Relaxed crystal structures

TiWO5 (C2), relaxed in r2SCAN+U:
{"group": "C2", "cell": {"a": 12.484, "b": 4.773, "c": 5.401, "beta": 103.23}, "sites": [["W", "4c", 0.1405, 0.255, 0.0293], ["Ti", "4c", 0.1402, 0.765, 0.5195], ["O", "2a", 0, 0.0911, 0], ["O", "2b", 0, 0.883, 0.5], ["O", "4c", 0.1086, 0.543, 0.2241], ["O", "4c", 0.1105, 0.4292, 0.7347], ["O", "4c", 0.2957, 0.4225, 0.1143], ["O", "4c", 0.296, 0.562, 0.6287]]}

Ti22WO48 (P2/m), relaxed in r2SCAN+U:
{"group": "P2/m", "cell": {"a": 10.301, "b": 5.949, "c": 13.013, "beta": 108.38}, "sites": [["W", "1b", 0, 0.5, 0], ["Ti", "1c", 0, 0, 0.5], ["Ti", "1f", 0, 0.5, 0.5], ["Ti", "2m", 0.3305, 0, 0.333], ["Ti", "2m", 0.3299, 0, 0.8321], ["Ti", "2n", 0.3312, 0.5, 0.3327], ["Ti", "2n", 0.3401, 0.5, 0.8352], ["Ti", "4o", 0.3312, 0.2396, 0.0827], ["Ti", "4o", 0.3341, 0.2501, 0.5836], ["Ti", "4o", -0.0011, 0.2509, 0.2459], ["O", "2m", 0.2161, 0, 0.0551], ["O", "2m", 0.5362, 0, 0.3833], ["O", "2m", 0.868, 0, 0.7173], ["O", "2m", 0.2036, 0, 0.5505], ["O", "2m", 0.5308, 0, 0.8837], ["O", "2m", 0.8704, 0, 0.2174], ["O", "2n", 0.2015, 0.5, 0.0506], ["O", "2n", 0.5369, 0.5, 0.3845], ["O", "2n", 0.8664, 0.5, 0.712], ["O", "2n", 0.2038, 0.5, 0.5507], ["O", "2n", 0.5332, 0.5, 0.8831], ["O", "2n", 0.8695, 0.5, 0.2222], ["O", "4o", 0.0001, 0.2787, 0.1035], ["O", "4o", 0.3351, 0.2483, 0.4319], ["O", "4o", 0.6657, 0.252, 0.7636], ["O", "4o", -0.0002, 0.2499, 0.5971], ["O", "4o", 0.3315, 0.2514, 0.9304], ["O", "4o", 0.6673, 0.2482, 0.2651]]}

Ti21W2O48 (P2/m), relaxed in r2SCAN+U:
{"group": "P2/m", "cell": {"a": 10.309, "b": 5.943, "c": 13.062, "beta": 108.38}, "sites": [["W", "1b", 0, 0.5, 0], ["Ti", "1c", 0, 0, 0.5], ["W", "1f", 0, 0.5, 0.5], ["Ti", "2m", 0.3234, 0, 0.3318], ["Ti", "2m", 0.3317, 0, 0.8329], ["Ti", "2n", 0.3274, 0.5, 0.3319], ["Ti", "2n", 0.3426, 0.5, 0.8359], ["Ti", "4o", 0.3311, 0.2394, 0.0828], ["Ti", "4o", 0.339, 0.2463, 0.5855], ["Ti", "4o", -0.0042, 0.252, 0.2392], ["O", "2m", 0.2161, 0, 0.0556], ["O", "2m", 0.5384, 0, 0.3846], ["O", "2m", 0.8704, 0, 0.7165], ["O", "2m", 0.1996, 0, 0.5495], ["O", "2m", 0.5314, 0, 0.8835], ["O", "2m", 0.8717, 0, 0.2192], ["O", "2n", 0.2006, 0.5, 0.0512], ["O", "2n", 0.5403, 0.5, 0.3854], ["O", "2n", 0.8682, 0.5, 0.7132], ["O", "2n", 0.1969, 0.5, 0.5491], ["O", "2n", 0.534, 0.5, 0.8832], ["O", "2n", 0.8712, 0.5, 0.2227], ["O", "4o", -0.0008, 0.2756, 0.1012], ["O", "4o", 0.3339, 0.2491, 0.4322], ["O", "4o", 0.6659, 0.2509, 0.7625], ["O", "4o", -0.0003, 0.2573, 0.5955], ["O", "4o", 0.3305, 0.2507, 0.9295], ["O", "4o", 0.668, 0.2486, 0.266]]}

Ti2WO7 (C2/m), relaxed in r2SCAN+U:
{"group": "C2/m", "cell": {"a": 19.793, "b": 3.782, "c": 11.698, "beta": 119.48}, "sites": [["W", "2a", 0, 0, 0], ["Ti", "4i", 0.1877, 0, -0.0077], ["W", "4i", 0.1121, 0, 0.3732], ["Ti", "4i", 0.2954, 0, 0.3539], ["Ti", "4i", 0.9215, 0, 0.3631], ["O", "2b", 0, 0.5, 0], ["O", "4i", 0.0521, 0, 0.1976], ["O", "4i", 0.0946, 0, 0.0078], ["O", "4i", 0.2419, 0, 0.1895], ["O", "4i", 0.8762, 0, 0.1919], ["O", "4i", 0.2071, 0, 0.3889], ["O", "4i", 0.0278, 0, 0.4165], ["O", "4i", 0.2906, 0, -0.0011], ["O", "4i", 0.4006, 0, 0.3764], ["O", "4i", 0.8259, 0, 0.4118], ["O", "4i", 0.3817, 0, 0.5994]]}

Ti13W2O32 (Pmm2), relaxed in r2SCAN+U:
{"group": "Pmm2", "cell": {"a": 6.502, "b": 13.127, "c": 5.946}, "sites": [["W", "1a", 0, 0, 0.522], ["W", "1c", 0.5, 0, 0.2378], ["Ti", "1c", 0.5, 0, 0.7401], ["Ti", "2g", 0, 0.2464, 0.2372], ["Ti", "2g", 0, 0.2538, 0.7555], ["Ti", "2h", 0.5, 0.2586, 0.0001], ["Ti", "2h", 0.5, 0.252, 0.5002], ["Ti", "1b", 0, 0.5, 0.0008], ["Ti", "1b", 0, 0.5, 0.5001], ["Ti", "1d", 0.5, 0.5, 0.2539], ["Ti", "1d", 0.5, 0.5, 0.7465], ["O", "2e", 0.2158, 0, 0.2817], ["O", "2e", 0.2058, 0, 0.7278], ["O", "2h", 0.5, 0.0968, 0.0058], ["O", "2h", 0.5, 0.0986, 0.4995], ["O", "2g", 0, 0.1636, -0.0026], ["O", "2g", 0, 0.1485, 0.4975], ["O", "4i", 0.3072, 0.2506, 0.2499], ["O", "4i", 0.3071, 0.2504, 0.7498], ["O", "2g", 0, 0.3511, -0.0011], ["O", "2g", 0, 0.3494, 0.5014], ["O", "2h", 0.5, 0.4031, 0.0003], ["O", "2h", 0.5, 0.4032, 0.5], ["O", "2f", 0.1974, 0.5, 0.2491], ["O", "2f", 0.1977, 0.5, 0.7514]]}

Ti21W2O48 (Pmm2), relaxed in r2SCAN+U:
{"group": "Pmm2", "cell": {"a": 19.621, "b": 6.503, "c": 5.957}, "sites": [["W", "1a", 0, 0, 0.4891], ["W", "1c", 0.5, 0, 0.2486], ["Ti", "1c", 0.5, 0, 0.7482], ["Ti", "2e", 0.163, 0, 0.2505], ["Ti", "2e", 0.1586, 0, 0.7504], ["Ti", "2e", 0.3308, 0, 0.9956], ["Ti", "2e", 0.33, 0, 0.5043], ["Ti", "1b", 0, 0.5, 0.2289], ["Ti", "1b", 0, 0.5, 0.7704], ["Ti", "2f", 0.1661, 0.5, 0.0004], ["Ti", "2f", 0.1659, 0.5, 0.5], ["Ti", "2f", 0.3309, 0.5, 0.25], ["Ti", "2f", 0.3308, 0.5, 0.7503], ["Ti", "1d", 0.5, 0.5, 0.9931], ["Ti", "1d", 0.5, 0.5, 0.4937], ["O", "2e", 0.0699, 0, 0.2759], ["O", "2e", 0.0685, 0, 0.7221], ["O", "2e", 0.2734, 0, 0.2492], ["O", "2e", 0.2723, 0, 0.7512], ["O", "2e", 0.4038, 0, 0.2508], ["O", "2e", 0.4026, 0, 0.7496], ["O", "2f", 0.1041, 0.5, 0.2521], ["O", "2f", 0.1042, 0.5, 0.7482], ["O", "2f", 0.2346, 0.5, 0.2472], ["O", "2f", 0.2348, 0.5, 0.7533], ["O", "2f", 0.4366, 0.5, 0.2503], ["O", "2f", 0.4368, 0.5, 0.75], ["O", "4i", 0.1683, 0.1958, 0.0009], ["O", "4i", 0.172, 0.1973, 0.4997], ["O", "2h", 0.5, 0.1927, 0.0068], ["O", "2h", 0.5, 0.1925, 0.4922], ["O", "2g", 0, 0.3137, -0.0003], ["O", "2g", 0, 0.2969, 0.4995], ["O", "4i", 0.3366, 0.3037, 0.0004], ["O", "4i", 0.336, 0.3038, 0.5001]]}

Ti21W2O48 (Amm2), relaxed in r2SCAN+U:
{"group": "Amm2", "cell": {"a": 19.626, "b": 13.058, "c": 5.952}, "sites": [["W", "2a", 0, 0, 0.4899], ["W", "2b", 0.5, 0, 0.2454], ["Ti", "2b", 0.5, 0, 0.7454], ["Ti", "4c", 0.1634, 0, 0.2448], ["Ti", "4c", 0.1585, 0, 0.753], ["Ti", "4c", 0.3308, 0, 0.9953], ["Ti", "4c", 0.3303, 0, 0.504], ["Ti", "4d", 0, 0.2434, 0.2345], ["Ti", "8f", 0.1661, 0.2538, -0.0003], ["Ti", "8f", 0.3309, 0.2494, 0.25], ["Ti", "4e", 0.5, 0.2506, 0.9932], ["O", "4c", 0.0697, 0, 0.2777], ["O", "4c", 0.0682, 0, 0.7224], ["O", "4c", 0.2732, 0, 0.25], ["O", "4c", 0.2723, 0, 0.7506], ["O", "4c", 0.4038, 0, 0.2508], ["O", "4c", 0.4026, 0, 0.7506], ["O", "8f", 0.1049, 0.2501, 0.2499], ["O", "8f", 0.235, 0.2503, 0.2503], ["O", "8f", 0.4367, 0.2512, 0.25], ["O", "8f", 0.1686, 0.0971, 0.0011], ["O", "8f", 0.1715, 0.0988, 0.5001], ["O", "4e", 0.5, 0.0964, 0.0067], ["O", "4e", 0.5, 0.096, 0.4915], ["O", "4d", 0, 0.1623, 0.0047], ["O", "4d", 0, 0.1474, 0.4988], ["O", "8f", 0.3363, 0.1518, 0.0014], ["O", "8f", 0.3363, 0.1518, 0.4994]]}

Ti21W2O48 (Pmm2), relaxed in r2SCAN:
{"group": "Pmm2", "cell": {"a": 19.63, "b": 6.502, "c": 5.936}, "sites": [["W", "1a", 0, 0, 0.4851], ["W", "1c", 0.5, 0, 0.2389], ["Ti", "1c", 0.5, 0, 0.7366], ["Ti", "2e", 0.1637, 0, 0.2508], ["Ti", "2e", 0.1578, 0, 0.7507], ["Ti", "2e", 0.331, 0, 0.9937], ["Ti", "2e", 0.3301, 0, 0.5031], ["Ti", "1b", 0, 0.5, 0.2288], ["Ti", "1b", 0, 0.5, 0.7707], ["Ti", "2f", 0.1662, 0.5, 0.0006], ["Ti", "2f", 0.1654, 0.5, 0.5], ["Ti", "2f", 0.3306, 0.5, 0.2489], ["Ti", "2f", 0.3303, 0.5, 0.7492], ["Ti", "1d", 0.5, 0.5, 0.9784], ["Ti", "1d", 0.5, 0.5, 0.4793], ["O", "2e", 0.07, 0, 0.275], ["O", "2e", 0.0685, 0, 0.7227], ["O", "2e", 0.2734, 0, 0.2494], ["O", "2e", 0.2724, 0, 0.7511], ["O", "2e", 0.404, 0, 0.2524], ["O", "2e", 0.4028, 0, 0.7513], ["O", "2f", 0.1038, 0.5, 0.2524], ["O", "2f", 0.104, 0.5, 0.7483], ["O", "2f", 0.2344, 0.5, 0.2472], ["O", "2f", 0.2345, 0.5, 0.7537], ["O", "2f", 0.4361, 0.5, 0.2499], ["O", "2f", 0.4363, 0.5, 0.7496], ["O", "4i", 0.1682, 0.196, 0.0014], ["O", "4i", 0.1718, 0.1976, 0.4996], ["O", "2h", 0.5, 0.1941, 0.0049], ["O", "2h", 0.5, 0.1924, 0.4905], ["O", "2g", 0, 0.3135, 0], ["O", "2g", 0, 0.2963, 0.5001], ["O", "4i", 0.3363, 0.3036, 0.0008], ["O", "4i", 0.3357, 0.3038, 0.5005]]}

Ti21W2O48 (P222), relaxed in r2SCAN+U:
{"group": "P222", "cell": {"a": 16.118, "b": 5.365, "c": 9.616}, "sites": [["W", "2k", 0.164, 0.5, 0], ["Ti", "2i", 0.3357, 0, 0], ["Ti", "1e", 0.5, 0.5, 0], ["Ti", "1g", 0, 0.5, 0.5], ["Ti", "2j", 0.1642, 0, 0.5], ["Ti", "2l", 0.3337, 0.5, 0.5], ["Ti", "1f", 0.5, 0, 0.5], ["Ti", "4u", 0.078, 0.7636, 0.2496], ["Ti", "4u", 0.2511, 0.2436, 0.2558], ["Ti", "4u", 0.4169, 0.7487, 0.2511], ["O", "2q", 0, 0, 0.2357], ["O", "4u", 0.1695, 0.489, 0.2064], ["O", "4u", 0.3342, -0.0014, 0.2057], ["O", "2t", 0.5, 0.5, 0.2063], ["O", "2s", 0, 0.5, 0.2933], ["O", "4u", 0.1688, -0.006, 0.2939], ["O", "4u", 0.3348, 0.4985, 0.2937], ["O", "2r", 0.5, 0, 0.2932], ["O", "4u", 0.0901, 0.7385, 0.0476], ["O", "4u", 0.2514, 0.2535, 0.0423], ["O", "4u", 0.4171, 0.7501, 0.0425], ["O", "4u", 0.0844, 0.7478, 0.4593], ["O", "4u", 0.2511, 0.2493, 0.4575], ["O", "4u", 0.4171, 0.7503, 0.4569]]}

Ti9W2O24 (C222), relaxed in r2SCAN+U:
{"group": "C222", "cell": {"a": 9.623, "b": 16.174, "c": 5.379}, "sites": [["W", "4h", 0, 0.1631, 0.5], ["Ti", "4g", 0, 0.3377, 0], ["Ti", "2c", 0.5, 0, 0.5], ["Ti", "8l", 0.2489, 0.0777, 0.763], ["Ti", "4k", 0.25, 0.25, 0.2388], ["O", "4e", 0.2363, 0, 0], ["O", "8l", 0.2059, 0.1679, 0.4877], ["O", "8l", 0.2047, 0.332, 0.9928], ["O", "4f", 0.2938, 0, 0.5], ["O", "8l", 0.0476, 0.0893, 0.7386], ["O", "8l", 0.0422, 0.2501, 0.2533], ["O", "8l", 0.0399, 0.4161, 0.7479]]}

Ti3WO9 (C2), relaxed in r2SCAN+U:
{"group": "C2", "cell": {"a": 23.204, "b": 4.712, "c": 5.425, "beta": 108.28}, "sites": [["W", "4c", 0.0776, 0.255, 0.0545], ["Ti", "4c", 0.0764, 0.7642, 0.5463], ["Ti", "4c", 0.1958, 0.2567, 0.5311], ["Ti", "4c", 0.1935, 0.7414, 0.0139], ["O", "2a", 0, 0.0882, 0], ["O", "2b", 0, 0.8956, 0.5], ["O", "4c", 0.0589, 0.5422, 0.249], ["O", "4c", 0.0599, 0.4377, 0.758], ["O", "4c", 0.1138, 0.9345, 0.924], ["O", "4c", 0.1144, 0.0587, 0.4139], ["O", "4c", 0.1618, 0.4191, 0.1817], ["O", "4c", 0.1628, 0.5648, 0.6877], ["O", "4c", 0.2267, 0.9257, 0.3636], ["O", "4c", 0.2269, 0.0608, 0.8642]]}

Ti9W2O24 (P21), relaxed in r2SCAN+U:
{"group": "P2_1", "cell": {"a": 29.675, "b": 4.682, "c": 5.433, "beta": 94.73}, "sites": [["W", "2a", 0.2842, 0.2501, 0.8888], ["W", "2a", 0.174, 0.7436, 0.4428], ["Ti", "2a", 0.2905, 0.7562, 0.3811], ["Ti", "2a", 0.3751, 0.261, 0.2421], ["Ti", "2a", 0.3744, 0.745, 0.748], ["Ti", "2a", 0.4575, 0.2513, 0.581], ["Ti", "2a", 0.4582, 0.7632, 0.0827], ["Ti", "2a", 0.1674, 0.2392, 0.9506], ["Ti", "2a", 0.0828, 0.7393, 0.092], ["Ti", "2a", 0.0841, 0.2487, 0.5839], ["Ti", "2a", 0.0008, 0.7394, 0.7493], ["O", "2a", 0.2296, 0.0935, 0.9143], ["O", "2a", 0.2284, 0.9018, 0.4175], ["O", "2a", 0.2737, 0.5535, 0.1089], ["O", "2a", 0.2734, 0.4524, 0.6161], ["O", "2a", 0.3147, 0.9501, 0.7282], ["O", "2a", 0.3149, 0.0726, 0.2143], ["O", "2a", 0.3507, 0.4394, 0.9382], ["O", "2a", 0.3503, 0.5811, 0.4398], ["O", "2a", 0.3993, 0.9464, 0.0496], ["O", "2a", 0.399, 0.0747, 0.5484], ["O", "2a", 0.4333, 0.4469, 0.2791], ["O", "2a", 0.4333, 0.5738, 0.7798], ["O", "2a", 0.483, 0.9482, 0.3841], ["O", "2a", 0.483, 0.0719, 0.8842], ["O", "2a", 0.1845, 0.4408, 0.2239], ["O", "2a", 0.1847, 0.543, 0.7164], ["O", "2a", 0.1434, 0.0446, 0.6039], ["O", "2a", 0.1433, 0.9219, 0.1181], ["O", "2a", 0.1074, 0.555, 0.3941], ["O", "2a", 0.1078, 0.4128, 0.892], ["O", "2a", 0.0589, 0.0483, 0.2825], ["O", "2a", 0.0591, 0.9191, 0.7835], ["O", "2a", 0.0247, 0.5486, 0.0537], ["O", "2a", 0.0247, 0.4204, 0.5532]]}

Ti9W2O24 (C2/m), relaxed in r2SCAN+U:
{"group": "C2/m", "cell": {"a": 7.548, "b": 7.549, "c": 29.596, "beta": 93.65}, "sites": [["W", "4i", 0.2516, 0, 0.0064], ["W", "4i", 0.7815, 0, 0.1259], ["Ti", "4i", 0.2834, 0, 0.1336], ["Ti", "4i", 0.0503, 0, 0.2147], ["Ti", "4i", 0.5569, 0, 0.2147], ["Ti", "8j", 0.074, 0.25, 0.2958], ["Ti", "8j", 0.3444, 0.25, 0.3775], ["Ti", "4i", 0.3648, 0, 0.4592], ["Ti", "4i", 0.8648, 0, 0.4592], ["O", "2a", 0, 0, 0], ["O", "2b", 0, 0.5, 0], ["O", "4e", 0.25, 0.25, 0], ["O", "4i", 0.2665, 0, 0.0662], ["O", "4i", 0.7664, 0, 0.0658], ["O", "8j", 0.2825, 0.253, 0.1298], ["O", "4i", 0.3, 0, 0.1998], ["O", "4i", 0.8003, 0, 0.2009], ["O", "4i", 0.0313, 0, 0.1453], ["O", "4i", 0.5414, 0, 0.1453], ["O", "4i", 0.0694, 0, 0.2815], ["O", "4i", 0.5712, 0, 0.2815], ["O", "8j", 0.0573, 0.25, 0.2287], ["O", "8j", 0.0908, 0.25, 0.3633], ["O", "8j", 0.3275, 0.2493, 0.3101], ["O", "8j", 0.3612, 0.25, 0.445], ["O", "4i", 0.348, 0, 0.3918], ["O", "4i", 0.8479, 0, 0.3917], ["O", "4i", 0.3816, 0, 0.5266], ["O", "4i", 0.8816, 0, 0.5266]]}

Ti3W2O12 (C2/m), relaxed in r2SCAN+U:
{"group": "C2/m", "cell": {"a": 7.612, "b": 7.528, "c": 15.13, "beta": 97.57}, "sites": [["W", "4i", 0.2531, 0, 0.0115], ["W", "4i", 0.8351, 0, 0.2482], ["Ti", "4i", 0.3455, 0, 0.2605], ["Ti", "8j", 0.3519, 0.2516, 0.4214], ["O", "2a", 0, 0, 0], ["O", "2b", 0, 0.5, 0], ["O", "4e", 0.25, 0.25, 0], ["O", "4i", 0.2843, 0, 0.1295], ["O", "4i", 0.7848, 0, 0.1297], ["O", "4i", 0.0683, 0, 0.2544], ["O", "4i", 0.5724, 0, 0.2551], ["O", "4i", 0.3516, 0, 0.3925], ["O", "4i", 0.8493, 0, 0.3931], ["O", "8j", 0.3249, 0.2554, 0.2845], ["O", "8j", 0.1118, 0.2486, 0.4483]]}
